Relaxed structures from a DFT study of an O vacancy holding one H in amorphous In-Ga-Zn oxide (In:Ga:Zn = 1:1:2)

They can include metastable forms and reference structures, such as a clean host or a free molecule. Learned potentials proposed many of the starting structures, and made any amorphous part.

A periodic cell (Ga18In18O90Zn36), relaxed in r2SCAN:
162
Lattice="12.9094 0 0 0 12.9094 0 0 0 12.9094" pbc="T T T"
O 12.061 7.317 0
O 5.974 6.103 0.143
O 7.389 8.951 0.078
Ga 7.437 2.798 0.172
Ga 9.169 8.427 0.239
O 6.339 1.357 0.412
O 4.198 3.595 0.367
O 2.722 10.416 0.374
O 0.201 4.766 0.539
Zn 3.845 11.928 0.515
In 10.934 5.443 0.641
O 2.538 7.219 0.551
Ga 3.529 8.802 0.648
O 9.232 6.686 0.738
O 0.658 0.186 0.78
O 5.787 11.707 0.83
Ga 11.95 8.903 0.946
Zn 7.6 5.836 1.127
O 3.443 0.807 1.223
Zn 12.209 11.844 1.225
Zn 6.333 9.932 1.39
O 10.21 9.319 1.489
O 10.825 3.44 1.575
O 7.443 3.925 1.595
In 0.791 6.628 1.563
O 9.101 0.227 1.751
Ga 1.75 0.855 2.04
Zn 5.092 1.498 2.045
O 4.775 8.884 1.98
In 3.107 4.025 2.096
Zn 7.216 12.552 2.078
O 0.366 8.611 2.151
O 1.442 2.651 2.339
Zn 10.088 1.873 2.482
In 12.649 3.851 2.536
O 11.873 6.004 2.598
O 7.007 6.488 2.948
O 7.46 10.668 2.869
O 1.675 5.309 3
O 11.809 11.069 2.991
Zn 6.363 4.578 3.088
O 4.516 5.364 3.089
In 9.546 10.431 3.141
O 6.37 0.843 3.321
In 5.1 7.381 3.348
O 4.015 2.588 3.368
O 2.064 0.011 3.635
O 11.776 1.254 3.595
Zn 0.022 9.49 3.789
Zn 8.338 7.199 4.027
O 9.114 2.313 4.1
Ga 11.536 12.449 4.23
Ga 7.406 1.873 4.439
Zn 2.926 5.668 4.439
O 9.376 8.758 4.396
Zn 6.44 10.315 4.535
O 9.786 11.973 4.509
Zn 2.716 1.495 4.613
O 11.883 4.046 4.588
Zn 2.909 11.463 4.601
O 6.483 3.489 4.702
In 11.617 6.288 4.676
Zn 9.682 3.948 4.79
O 9.502 5.856 4.752
O 1.47 10.19 4.821
O 6.041 8.452 4.884
O 4.856 11.442 4.898
Ga 4.728 3.154 5.029
O 3.45 7.417 4.97
O 12.786 8.004 5.206
In 12.372 2.187 5.401
O 3.437 4.28 5.627
Zn 1.825 8.367 5.606
Ga 5.456 0.055 5.747
O 4.34 1.519 5.847
O 7.194 0.697 5.88
O 12.401 12.531 5.853
O 1.456 2.084 6.005
Zn 8.674 12.352 5.994
O 7.749 10.543 6.128
Ga 8.921 9.07 6.162
Zn 0.743 11.089 6.421
In 4.845 8.085 6.557
O 9.074 4.093 6.702
O 2.54 12.001 6.657
O 11.139 6.296 6.771
O 8.193 7.498 6.786
Zn 2.189 3.738 6.901
Ga 9.31 5.964 6.865
O 3.02 9.24 7.003
O 11.302 2.187 7.206
O 10.438 9.402 7.159
Zn 11.427 0.222 7.464
Zn 1.816 0.725 7.454
In 11.992 8.024 7.538
Ga 3.839 10.949 7.526
O 5.305 12.279 7.541
O 9.612 12.64 7.671
O 5.67 6.621 7.845
Zn 6.808 10.908 7.836
O 1.009 7.244 7.852
O 5.342 9.678 7.931
Ga 9.92 3.164 7.984
O 0.261 10.136 8.097
O 3.107 4.983 8.364
Zn 10.106 10.716 8.428
O 0.154 0.504 8.506
O 1.137 3.554 8.516
Zn 5.085 0.973 8.631
Zn 7.412 7.194 8.655
Zn 1.185 5.577 8.82
O 8.913 5.947 8.805
In 1.873 8.921 8.818
O 3.057 0.956 9.005
O 5.136 2.867 9.025
Ga 4.406 6.056 8.996
Zn 12.637 2.399 9.061
O 8.236 10.883 9.107
O 11.039 4.045 9.192
O 9.001 2.26 9.416
O 3.234 10.83 9.377
Zn 12.868 11.653 9.379
O 3.567 7.703 9.455
In 8.661 0.08 9.557
In 3.146 3.195 9.581
O 11.539 7.23 9.573
Ga 10.455 5.781 9.783
O 6.669 0.738 9.919
Zn 6.845 2.717 9.947
O 10.981 11.621 9.859
In 4.867 9.362 10.027
O 6.79 8.207 10.215
Ga 2.832 12.489 10.252
O 4.277 5.396 10.784
O 1.113 5.756 10.796
O 1.327 8.68 10.884
O 5.964 10.86 10.897
O 1.134 12.089 10.932
In 7.847 10.005 10.986
O 12.316 2.334 11.073
In 10.338 3.049 11.06
Zn 12.711 7.367 11.073
O 2.205 2.767 11.349
In 2.781 6.968 11.37
O 10.357 5.066 11.536
O 3.99 0.111 11.596
O 6.738 3.699 11.594
O 9.714 9.319 11.608
Zn 10.91 10.865 11.615
O 8.399 12.259 11.645
Zn 0.772 3.986 11.789
In 6.17 12.723 11.819
Zn 12.88 0.68 11.938
O 4.378 8.427 11.921
Zn 6.213 7.632 12.021
Zn 1.292 10.345 11.988
Ga 5.264 4.673 12.194
O 9.05 2.098 12.394
Zn 3.456 1.882 12.481
O 11.131 12.66 12.588
O 12.419 10.324 12.799
Ga 9.42 0.321 12.872

A periodic cell (Ga18HIn18O89Zn36, charge +1), relaxed in r2SCAN:
162
Lattice="12.9094 0 0 0 12.9094 0 0 0 12.9094" pbc="T T T"
Ga 7.503 2.811 0.05
O 6.004 6.036 0.144
O 7.383 8.907 0.097
Ga 9.164 8.39 0.257
O 2.729 10.435 0.343
O 6.409 1.409 0.427
O 4.252 3.584 0.411
O 0.212 4.762 0.534
Zn 3.85 11.943 0.505
In 10.95 5.439 0.622
O 2.545 7.225 0.551
Ga 3.52 8.819 0.62
O 0.664 0.204 0.772
O 9.21 6.641 0.795
O 5.8 11.755 0.823
Ga 11.946 8.896 0.949
O 3.456 0.825 1.22
H 7.704 3.938 1.244
Zn 7.567 5.799 1.16
Zn 12.23 11.845 1.213
Zn 6.349 9.973 1.354
O 10.204 9.287 1.503
O 10.816 3.445 1.565
In 0.8 6.627 1.56
O 9.129 0.209 1.735
O 4.775 8.937 1.946
Ga 1.758 0.865 2.031
Zn 5.096 1.527 2.032
In 3.136 4.04 2.123
O 0.367 8.607 2.149
Zn 7.229 12.586 2.07
O 1.46 2.66 2.361
Zn 10.12 1.842 2.46
In 12.651 3.842 2.522
O 11.891 5.99 2.594
O 7.038 6.487 2.949
O 7.463 10.692 2.851
O 1.707 5.324 2.998
O 11.806 11.078 2.98
In 9.552 10.479 3.111
O 4.535 5.438 3.156
O 6.372 0.88 3.304
In 5.023 7.482 3.345
O 4.026 2.602 3.389
O 11.761 1.267 3.595
Zn 6.352 4.884 3.643
O 2.064 12.906 3.615
Zn 0.027 9.495 3.782
O 9.026 2.442 3.945
Zn 8.43 7.249 3.956
Ga 11.544 12.454 4.224
Ga 7.412 1.864 4.444
O 9.391 8.81 4.381
Zn 2.912 5.691 4.471
Zn 6.458 10.328 4.521
O 9.78 12.016 4.493
Zn 2.695 1.473 4.603
O 11.885 4.038 4.583
Zn 2.915 11.458 4.599
O 9.507 5.867 4.713
In 11.635 6.295 4.667
O 6.457 3.466 4.815
Zn 9.762 3.948 4.777
O 1.465 10.2 4.822
O 6.039 8.461 4.867
O 4.865 11.44 4.884
O 3.438 7.45 4.97
Ga 4.68 3.106 5.08
O 12.785 8.012 5.203
In 12.39 2.178 5.402
O 3.438 4.296 5.646
Zn 1.81 8.385 5.628
Ga 5.459 0.036 5.757
O 12.411 12.551 5.842
O 7.2 0.692 5.871
O 4.312 1.476 5.864
O 1.468 2.087 6.005
Zn 8.683 12.336 6.003
O 7.747 10.543 6.124
Ga 8.924 9.074 6.154
Zn 0.747 11.101 6.422
In 4.848 8.102 6.559
O 9.09 4.094 6.658
O 2.55 12.002 6.656
Ga 9.309 5.969 6.841
O 11.136 6.297 6.752
O 8.192 7.501 6.769
Zn 2.172 3.752 6.902
O 3.024 9.248 7.009
O 10.44 9.405 7.148
O 11.297 2.183 7.191
Zn 11.427 0.219 7.46
Zn 1.83 0.723 7.456
In 11.991 8.026 7.528
Ga 3.841 10.95 7.538
O 5.316 12.27 7.546
O 9.616 12.631 7.676
O 5.669 6.623 7.827
O 1.011 7.252 7.841
Zn 6.817 10.898 7.842
O 5.348 9.675 7.939
Ga 9.92 3.173 7.96
O 0.264 10.144 8.093
O 3.106 4.993 8.366
Zn 10.112 10.702 8.434
O 0.158 0.503 8.495
O 1.138 3.561 8.514
Zn 5.09 0.965 8.633
Zn 7.412 7.189 8.645
Zn 1.183 5.587 8.817
O 8.909 5.933 8.779
In 1.871 8.926 8.819
O 3.064 0.959 9.01
Zn 12.649 2.392 9.042
O 5.151 2.868 8.978
Ga 4.406 6.069 8.986
O 8.241 10.868 9.113
O 11.043 4.053 9.168
O 8.985 2.275 9.384
O 3.244 10.833 9.388
Zn 12.869 11.655 9.377
O 3.566 7.709 9.454
In 8.667 0.07 9.557
In 3.163 3.195 9.558
O 11.531 7.238 9.56
Ga 10.448 5.789 9.764
O 6.678 0.737 9.917
Zn 6.885 2.725 9.851
O 10.983 11.608 9.864
In 4.875 9.358 10.035
O 6.79 8.183 10.221
Ga 2.842 12.492 10.258
O 4.28 5.409 10.78
O 1.102 5.766 10.791
O 1.321 8.681 10.883
O 5.972 10.844 10.929
O 1.139 12.098 10.928
In 10.372 3.057 11.019
In 7.851 9.979 10.988
O 12.346 2.344 11.057
Zn 12.698 7.374 11.066
O 2.251 2.813 11.349
In 2.771 6.969 11.364
O 6.726 3.689 11.527
O 10.347 5.071 11.521
O 4.007 0.126 11.595
O 9.709 9.29 11.629
Zn 10.913 10.837 11.612
O 8.405 12.248 11.642
Zn 0.781 3.994 11.774
In 6.187 12.734 11.812
Zn 12.885 0.679 11.923
O 4.391 8.401 11.921
Zn 6.211 7.598 12.029
Zn 1.284 10.351 11.974
Ga 5.25 4.643 12.158
O 9.095 2.075 12.334
Zn 3.455 1.891 12.481
O 11.152 12.649 12.571
O 12.419 10.314 12.801
Ga 9.444 0.3 12.853
O 12.044 7.312 12.904

A periodic cell (Ga18HIn18O89Zn36, charge +1), relaxed in HSE06:
162
Lattice="12.9094 0 0 0 12.9094 0 0 0 12.9094" pbc="T T T"
Ga 7.493 2.816 0.03
O 6.026 6.044 0.139
O 7.385 8.908 0.097
Ga 9.163 8.397 0.256
O 6.374 1.43 0.372
O 4.237 3.615 0.408
O 2.739 10.44 0.352
O 0.218 4.773 0.536
O 2.534 7.246 0.538
Zn 3.863 11.953 0.498
In 10.96 5.442 0.623
Ga 3.522 8.825 0.624
O 0.637 0.222 0.791
O 9.225 6.644 0.769
O 5.814 11.762 0.818
Ga 11.942 8.89 0.95
O 3.446 0.837 1.205
H 7.687 3.919 1.245
Zn 7.578 5.831 1.169
Zn 12.221 11.84 1.219
Zn 6.351 9.975 1.358
O 10.203 9.282 1.507
O 10.834 3.465 1.576
In 0.804 6.63 1.554
O 9.114 0.254 1.712
O 4.78 8.917 1.946
Ga 1.757 0.876 2.023
Zn 5.095 1.529 2.012
In 3.136 4.041 2.123
O 0.362 8.597 2.143
Zn 7.245 12.575 2.082
O 1.455 2.668 2.374
Zn 10.115 1.863 2.471
In 12.661 3.864 2.519
O 11.909 5.99 2.599
O 7.476 10.682 2.855
O 1.724 5.332 2.976
O 7.041 6.481 2.967
O 11.795 11.07 2.99
O 4.532 5.454 3.149
In 9.553 10.443 3.13
O 6.388 0.907 3.268
O 4.03 2.617 3.38
In 5.027 7.484 3.355
O 2.086 0.004 3.597
O 11.738 1.254 3.63
Zn 6.33 4.875 3.632
Zn 0.037 9.484 3.776
O 9.014 2.461 3.951
Zn 8.411 7.227 4.021
Ga 11.525 12.438 4.236
Ga 7.402 1.87 4.436
O 9.381 8.802 4.401
Zn 2.923 5.69 4.462
Zn 6.466 10.321 4.532
O 9.764 11.996 4.483
Zn 2.686 1.487 4.588
O 11.905 4.041 4.582
Zn 2.917 11.458 4.587
O 9.534 5.863 4.725
In 11.644 6.291 4.669
O 6.444 3.464 4.817
Zn 9.77 3.947 4.798
O 1.477 10.188 4.813
O 6.026 8.456 4.878
O 4.874 11.446 4.868
O 3.446 7.445 4.975
Ga 4.675 3.101 5.079
O 12.792 7.994 5.194
In 12.383 2.185 5.396
O 3.425 4.284 5.636
Zn 1.816 8.382 5.622
Ga 5.449 0.03 5.759
O 7.19 0.678 5.842
O 4.308 1.471 5.845
O 12.39 12.506 5.848
O 1.45 2.077 5.994
Zn 8.679 12.33 6.004
O 7.757 10.529 6.139
Ga 8.938 9.066 6.173
Zn 0.751 11.082 6.415
In 4.838 8.104 6.564
O 9.098 4.096 6.677
O 2.553 11.99 6.652
O 11.149 6.297 6.752
O 8.204 7.484 6.758
Zn 2.157 3.743 6.886
Ga 9.329 5.964 6.858
O 3.026 9.241 7.016
O 11.29 2.178 7.169
O 10.439 9.38 7.184
Zn 1.821 0.706 7.447
Zn 11.423 0.22 7.451
In 11.99 8.008 7.549
Ga 3.834 10.945 7.546
O 5.309 12.264 7.539
O 9.607 12.628 7.685
O 5.648 6.633 7.831
Zn 6.81 10.885 7.842
O 1.003 7.252 7.856
O 5.337 9.673 7.943
Ga 9.926 3.159 7.965
O 0.284 10.13 8.091
O 3.11 4.985 8.38
O 0.153 0.497 8.489
O 1.147 3.552 8.508
Zn 10.098 10.7 8.451
Zn 5.079 0.955 8.637
Zn 7.402 7.171 8.64
Zn 1.199 5.584 8.829
O 8.917 5.942 8.787
In 1.871 8.918 8.818
O 3.056 0.949 9.007
O 5.131 2.862 8.969
Ga 4.395 6.078 8.996
Zn 12.665 2.379 9.053
O 8.229 10.878 9.124
O 11.036 4.045 9.171
O 8.999 2.259 9.383
O 3.253 10.836 9.391
Zn 12.885 11.645 9.372
In 8.643 0.077 9.545
In 3.154 3.179 9.536
O 3.564 7.723 9.458
O 11.531 7.223 9.57
Ga 10.449 5.779 9.775
O 6.669 0.743 9.911
Zn 6.856 2.731 9.853
O 11.012 11.582 9.86
In 4.876 9.364 10.036
O 6.788 8.193 10.214
Ga 2.844 12.489 10.261
O 4.299 5.46 10.795
O 1.124 5.779 10.797
O 1.327 8.687 10.877
O 5.978 10.841 10.934
O 1.148 12.095 10.93
In 10.378 3.055 11.013
In 7.844 9.974 10.983
O 12.338 2.334 11.056
Zn 12.709 7.373 11.068
O 2.275 2.832 11.336
In 2.777 6.991 11.364
O 6.717 3.708 11.518
O 10.366 5.056 11.525
O 4.016 0.126 11.585
O 9.691 9.306 11.634
Zn 10.912 10.841 11.613
O 8.403 12.28 11.621
Zn 0.808 4.011 11.779
In 6.191 12.731 11.805
Zn 12.866 0.667 11.931
O 4.387 8.42 11.92
Zn 6.202 7.612 12.027
Zn 1.286 10.35 11.986
Ga 5.251 4.665 12.162
O 9.096 2.097 12.326
Zn 3.482 1.904 12.467
O 11.135 12.644 12.576
Ga 9.437 0.321 12.84
O 12.416 10.311 12.811
O 12.045 7.312 12.907

A periodic cell (Ga18In18O90Zn36), relaxed in HSE06:
162
Lattice="12.9094 0 0 0 12.9094 0 0 0 12.9094" pbc="T T T"
O 12.059 7.316 0.002
O 5.994 6.117 0.139
O 7.391 8.956 0.079
Ga 7.428 2.809 0.155
Ga 9.163 8.428 0.241
O 6.301 1.389 0.354
O 4.181 3.633 0.364
O 2.732 10.423 0.381
O 0.207 4.777 0.541
O 2.526 7.241 0.538
Zn 3.856 11.94 0.506
In 10.943 5.445 0.644
O 9.241 6.682 0.718
Ga 3.529 8.809 0.651
O 0.63 0.207 0.801
O 5.803 11.723 0.827
Ga 11.944 8.896 0.949
Zn 7.608 5.841 1.137
O 3.433 0.82 1.207
Zn 12.201 11.84 1.231
Zn 6.331 9.94 1.39
O 10.206 9.307 1.497
O 10.845 3.458 1.59
O 7.426 3.927 1.581
In 0.796 6.631 1.557
O 9.089 0.265 1.729
Ga 1.75 0.869 2.034
Zn 5.094 1.498 2.026
O 4.78 8.869 1.977
In 3.114 4.03 2.101
O 0.361 8.601 2.144
Zn 7.235 12.539 2.095
O 1.443 2.663 2.354
Zn 10.088 1.89 2.491
In 12.663 3.874 2.533
O 11.889 6.003 2.602
O 7.471 10.657 2.873
O 1.695 5.321 2.977
O 7.012 6.491 2.962
O 11.798 11.059 3
Zn 6.365 4.582 3.09
O 4.521 5.379 3.087
In 9.546 10.399 3.157
O 6.384 0.865 3.288
O 4.022 2.601 3.358
In 5.111 7.383 3.353
O 2.087 0.019 3.617
O 11.76 1.239 3.631
Zn 0.032 9.478 3.783
O 9.1 2.33 4.098
Zn 8.34 7.171 4.068
Ga 11.521 12.432 4.242
Ga 7.399 1.875 4.431
Zn 2.943 5.669 4.43
O 9.368 8.751 4.411
Zn 6.445 10.307 4.544
O 9.771 11.955 4.496
Zn 2.714 1.508 4.6
O 11.913 4.05 4.588
Zn 2.91 11.463 4.589
O 6.476 3.486 4.703
In 11.63 6.282 4.68
Zn 9.694 3.942 4.815
O 9.531 5.848 4.76
O 1.48 10.178 4.811
O 6.022 8.45 4.894
O 4.864 11.451 4.879
Ga 4.726 3.152 5.025
O 3.458 7.412 4.976
O 12.794 7.984 5.195
In 12.372 2.194 5.393
O 3.427 4.268 5.617
Zn 1.831 8.363 5.598
Ga 5.447 0.05 5.748
O 4.341 1.517 5.83
O 7.186 0.681 5.852
O 12.382 12.481 5.86
O 1.443 2.073 5.996
Zn 8.671 12.341 5.994
O 7.758 10.525 6.142
Ga 8.931 9.056 6.177
Zn 0.748 11.066 6.415
In 4.834 8.086 6.56
O 9.086 4.093 6.723
O 2.543 11.988 6.653
O 11.148 6.297 6.771
O 8.202 7.478 6.78
Zn 2.178 3.73 6.886
Ga 9.328 5.957 6.883
O 3.02 9.232 7.011
O 11.302 2.182 7.182
O 10.433 9.376 7.191
Zn 1.804 0.706 7.445
Zn 11.422 0.222 7.454
Ga 3.831 10.942 7.535
O 5.297 12.272 7.533
In 11.986 8.007 7.563
O 9.604 12.632 7.679
O 5.647 6.631 7.848
Zn 6.8 10.895 7.834
O 0.996 7.244 7.87
O 5.33 9.675 7.934
Ga 9.934 3.15 7.99
O 0.278 10.121 8.096
O 3.107 4.978 8.378
Zn 10.088 10.712 8.442
O 0.148 0.495 8.501
O 1.145 3.543 8.509
Zn 5.07 0.964 8.629
Zn 7.401 7.176 8.652
Zn 1.195 5.574 8.832
O 8.919 5.952 8.815
In 1.872 8.912 8.816
O 3.046 0.944 9.002
O 5.106 2.863 9.012
Ga 4.392 6.066 9.005
Zn 12.653 2.383 9.072
O 8.221 10.896 9.118
O 11.038 4.043 9.193
O 9.041 2.232 9.416
O 3.242 10.832 9.381
Zn 12.881 11.641 9.376
In 8.64 0.089 9.546
O 3.563 7.718 9.459
In 3.128 3.178 9.558
O 11.532 7.22 9.585
Ga 10.453 5.772 9.796
O 6.661 0.75 9.91
O 11.006 11.59 9.856
Zn 6.79 2.724 9.96
In 4.868 9.369 10.027
O 6.786 8.218 10.208
Ga 2.832 12.486 10.256
O 4.293 5.449 10.798
O 1.132 5.77 10.802
O 1.329 8.687 10.879
O 5.968 10.858 10.906
O 1.142 12.086 10.936
In 7.84 10.001 10.982
O 12.309 2.323 11.071
In 10.346 3.043 11.053
Zn 12.719 7.367 11.076
O 2.228 2.785 11.338
In 2.784 6.991 11.37
O 10.375 5.048 11.542
O 3.998 0.113 11.585
O 6.726 3.723 11.587
O 9.694 9.332 11.618
Zn 10.907 10.865 11.617
O 8.395 12.29 11.625
Zn 0.799 4.005 11.796
In 6.175 12.724 11.811
Zn 12.86 0.668 11.948
O 4.373 8.447 11.919
Zn 6.204 7.651 12.022
Zn 1.292 10.343 12
Ga 5.261 4.7 12.2
O 9.049 2.12 12.388
Zn 3.484 1.898 12.47
O 11.114 12.655 12.593
O 12.414 10.32 12.81
Ga 9.412 0.342 12.858

A periodic cell (Ga18HIn18O89Zn36, charge -1), relaxed in r2SCAN:
162
Lattice="12.9094 0 0 0 12.9094 0 0 0 12.9094" pbc="T T T"
O 12.05 7.324 0.015
O 7.389 8.966 0.116
Ga 7.634 3.011 0.193
O 6.085 6.016 0.164
O 4.056 3.696 0.328
Ga 9.148 8.383 0.284
O 2.78 10.465 0.39
O 6.616 1.415 0.504
O 0.196 4.786 0.543
O 2.538 7.271 0.584
Zn 3.884 12.007 0.552
In 10.916 5.44 0.655
Ga 3.563 8.837 0.673
O 0.751 0.164 0.775
O 5.814 11.781 0.835
O 9.193 6.655 0.85
Zn 7.726 5.373 1.033
Ga 11.941 8.906 0.964
Zn 12.265 11.855 1.235
O 3.556 0.908 1.282
Zn 6.352 10.01 1.391
O 10.204 9.316 1.505
O 10.837 3.435 1.606
In 0.791 6.634 1.577
O 9.158 0.194 1.766
Ga 1.828 0.877 2.04
O 4.824 8.907 1.995
Zn 5.215 1.756 2.106
In 3.101 4.031 2.149
Zn 7.197 12.706 2.067
H 6.021 3.306 2.162
O 0.356 8.613 2.173
O 1.427 2.661 2.259
Zn 10.09 1.855 2.489
In 12.659 3.865 2.546
O 11.868 6.012 2.612
O 7.043 6.297 2.893
O 7.454 10.754 2.87
O 1.635 5.307 3.044
O 11.827 11.082 2.995
O 4.434 5.436 3.139
In 9.525 10.483 3.114
Zn 6.236 4.536 3.169
In 5.178 7.37 3.321
O 6.296 0.822 3.474
O 3.879 2.621 3.528
O 2.055 0.002 3.636
O 11.739 1.262 3.637
Zn 8.447 7.129 3.8
Zn 0.025 9.499 3.804
O 9.002 2.423 3.996
Ga 11.552 12.442 4.248
O 9.319 8.753 4.321
Ga 7.355 1.93 4.525
Zn 2.906 5.708 4.477
Zn 6.449 10.313 4.511
O 9.806 11.963 4.539
O 11.891 4.046 4.608
Zn 2.919 11.46 4.605
Zn 2.707 1.455 4.669
O 9.544 5.883 4.747
In 11.657 6.288 4.697
Zn 9.709 3.967 4.773
O 1.475 10.196 4.832
O 6.429 3.524 4.885
O 6.068 8.443 4.865
O 4.856 11.42 4.896
O 3.463 7.45 4.998
Ga 4.67 3.162 5.159
O 12.804 8.013 5.226
In 12.38 2.186 5.423
Zn 1.847 8.383 5.627
Ga 5.491 0.058 5.679
O 3.42 4.356 5.723
O 7.225 0.717 5.949
O 4.336 1.489 5.928
O 12.421 12.531 5.868
O 1.452 2.08 6.044
Zn 8.678 12.343 6.011
Ga 8.912 9.042 6.105
O 7.756 10.533 6.113
Zn 0.762 11.09 6.44
In 4.87 8.091 6.554
O 9.107 4.11 6.681
O 2.55 11.999 6.671
O 11.153 6.306 6.788
O 8.204 7.511 6.826
Zn 2.144 3.768 6.925
Ga 9.318 5.984 6.864
O 3.04 9.259 7.025
O 10.439 9.405 7.105
O 11.299 2.171 7.211
Zn 11.438 0.207 7.482
Zn 1.831 0.714 7.481
In 12.007 8.045 7.543
Ga 3.87 10.954 7.537
O 5.334 12.256 7.501
O 9.631 12.612 7.691
Zn 6.83 10.897 7.832
O 5.683 6.638 7.868
O 1.024 7.261 7.874
Ga 9.924 3.17 7.974
O 5.368 9.662 7.955
O 0.276 10.131 8.106
O 3.106 5.009 8.426
Zn 10.099 10.68 8.426
O 0.161 0.494 8.524
Zn 5.099 0.97 8.546
O 1.128 3.576 8.532
Zn 7.428 7.214 8.689
O 8.926 5.946 8.812
In 1.9 8.935 8.84
O 5.144 2.862 8.925
Zn 1.199 5.601 8.86
O 3.08 0.951 9.013
Ga 4.416 6.09 9.021
Zn 12.665 2.385 9.08
O 8.241 10.865 9.124
O 11.051 4.053 9.181
O 8.991 2.266 9.373
O 3.276 10.848 9.398
Zn 12.89 11.641 9.408
O 3.586 7.739 9.489
In 8.66 0.078 9.561
In 3.182 3.187 9.569
O 11.557 7.252 9.58
Ga 10.476 5.797 9.777
O 6.667 0.719 9.896
Zn 6.845 2.7 9.883
O 11.011 11.543 9.867
In 4.911 9.379 10.07
O 6.809 8.205 10.269
Ga 2.881 12.503 10.282
O 4.3 5.449 10.807
O 1.126 5.786 10.831
O 1.343 8.702 10.909
O 1.173 12.093 10.943
In 10.377 3.063 11.032
In 7.856 10.023 11.032
O 5.977 10.898 10.958
O 12.347 2.328 11.075
Zn 12.72 7.387 11.096
O 2.198 2.753 11.312
In 2.803 6.989 11.405
O 6.618 3.575 11.548
O 10.394 5.086 11.529
O 4.019 0.167 11.632
Zn 10.92 10.836 11.641
O 8.44 12.244 11.645
O 9.713 9.288 11.654
Zn 0.812 4.003 11.811
In 6.227 12.813 11.857
Zn 0.005 0.683 11.954
O 4.421 8.416 11.965
Zn 1.327 10.364 12.023
Zn 6.251 7.595 12.1
Ga 5.263 4.654 12.192
O 9.123 2.054 12.294
Zn 3.442 1.931 12.507
O 11.175 12.645 12.606
O 12.447 10.318 12.82
Ga 9.456 0.323 12.874

A periodic cell (Ga18HIn18O89Zn36, charge -1), relaxed in HSE06:
162
Lattice="12.9094 0 0 0 12.9094 0 0 0 12.9094" pbc="T T T"
O 12.053 7.324 0.018
O 7.393 8.969 0.113
Ga 7.629 3.013 0.172
O 6.091 6.03 0.164
O 4.044 3.722 0.331
Ga 9.146 8.388 0.283
O 2.786 10.474 0.4
O 6.597 1.426 0.452
O 0.208 4.799 0.547
Zn 3.896 12.019 0.547
O 2.527 7.294 0.573
In 10.931 5.443 0.654
Ga 3.562 8.847 0.679
O 0.725 0.184 0.795
O 9.214 6.655 0.819
O 5.828 11.782 0.825
Zn 7.736 5.389 1.016
Ga 11.938 8.9 0.968
Zn 12.256 11.851 1.241
O 3.545 0.921 1.268
Zn 6.354 10.009 1.393
O 10.201 9.306 1.513
O 10.858 3.458 1.616
In 0.798 6.639 1.577
O 9.147 0.236 1.741
Ga 1.825 0.89 2.036
O 4.827 8.893 1.994
Zn 5.223 1.766 2.082
H 6.015 3.336 2.118
Zn 7.212 12.695 2.061
In 3.107 4.036 2.154
O 0.351 8.603 2.17
O 1.428 2.671 2.284
Zn 10.087 1.878 2.493
In 12.673 3.889 2.544
O 11.886 6.013 2.618
O 7.041 6.303 2.907
O 7.466 10.738 2.871
O 1.655 5.318 3.026
O 11.816 11.073 3.004
O 4.434 5.454 3.14
In 9.524 10.446 3.133
Zn 6.225 4.543 3.177
In 5.186 7.372 3.326
O 6.313 0.841 3.428
O 3.884 2.636 3.523
O 2.079 0.007 3.62
O 11.721 1.247 3.665
Zn 8.44 7.106 3.843
Zn 0.034 9.489 3.801
O 8.994 2.437 4.001
O 9.31 8.743 4.342
Ga 11.534 12.427 4.257
Ga 7.349 1.924 4.507
Zn 2.92 5.705 4.477
Zn 6.454 10.307 4.519
O 9.791 11.945 4.527
O 11.917 4.05 4.606
Zn 2.921 11.458 4.596
Zn 2.705 1.468 4.651
In 11.665 6.282 4.7
Zn 9.713 3.963 4.798
O 9.568 5.876 4.757
O 1.486 10.182 4.826
O 6.422 3.512 4.878
O 6.044 8.442 4.876
O 4.865 11.431 4.882
O 3.462 7.443 5.018
Ga 4.669 3.158 5.157
O 12.803 7.996 5.222
In 12.374 2.192 5.41
Zn 1.847 8.377 5.631
Ga 5.478 0.05 5.698
O 3.414 4.343 5.722
O 7.214 0.699 5.916
O 4.333 1.485 5.913
O 12.401 12.486 5.87
O 1.435 2.068 6.029
Zn 8.675 12.329 6.012
Ga 8.92 9.029 6.126
O 7.763 10.515 6.128
Zn 0.767 11.071 6.433
In 4.856 8.09 6.56
O 9.112 4.111 6.701
O 2.553 11.987 6.668
O 11.161 6.303 6.789
O 8.213 7.492 6.826
Zn 2.127 3.753 6.905
Ga 9.333 5.977 6.883
O 3.039 9.254 7.038
O 10.436 9.378 7.138
O 11.291 2.166 7.18
Zn 11.432 0.21 7.468
Zn 1.821 0.697 7.47
O 5.325 12.248 7.504
In 12.003 8.027 7.56
Ga 3.86 10.947 7.55
O 9.623 12.605 7.697
Zn 6.822 10.879 7.834
O 5.66 6.649 7.875
O 1.015 7.262 7.886
Ga 9.934 3.155 7.977
O 5.355 9.658 7.959
O 0.293 10.12 8.106
O 3.111 5.004 8.443
Zn 10.087 10.677 8.441
O 0.155 0.488 8.515
O 1.139 3.567 8.523
Zn 5.086 0.956 8.561
Zn 7.418 7.196 8.689
O 8.933 5.949 8.824
In 1.896 8.928 8.841
O 5.119 2.853 8.919
Zn 1.216 5.601 8.869
O 3.067 0.941 9.012
Ga 4.403 6.101 9.037
Zn 12.686 2.371 9.093
O 8.231 10.875 9.132
O 11.049 4.045 9.18
O 9.019 2.242 9.369
O 3.282 10.851 9.406
Zn 12.903 11.633 9.403
In 8.641 0.085 9.549
In 3.167 3.172 9.544
O 3.58 7.755 9.496
O 11.556 7.237 9.587
Ga 10.477 5.785 9.787
O 6.662 0.728 9.892
Zn 6.805 2.706 9.892
O 11.035 11.518 9.864
In 4.912 9.385 10.071
O 6.806 8.216 10.264
Ga 2.88 12.501 10.287
O 4.315 5.505 10.828
O 1.147 5.803 10.835
O 1.344 8.71 10.905
O 1.179 12.091 10.946
In 10.388 3.057 11.024
In 7.851 10.022 11.028
O 5.984 10.898 10.954
O 12.342 2.315 11.071
Zn 12.727 7.389 11.098
O 2.22 2.778 11.3
In 2.807 7.015 11.408
O 6.608 3.607 11.537
O 10.419 5.067 11.531
O 4.027 0.171 11.622
Zn 10.92 10.838 11.642
O 8.44 12.265 11.622
O 9.697 9.303 11.661
Zn 0.845 4.03 11.818
In 6.231 12.809 11.849
Zn 12.892 0.671 11.964
O 4.415 8.442 11.965
Zn 1.326 10.365 12.036
Zn 6.238 7.611 12.1
Ga 5.258 4.676 12.202
O 9.132 2.068 12.279
Zn 3.459 1.947 12.497
O 11.16 12.639 12.61
O 12.443 10.313 12.832
Ga 9.448 0.34 12.856
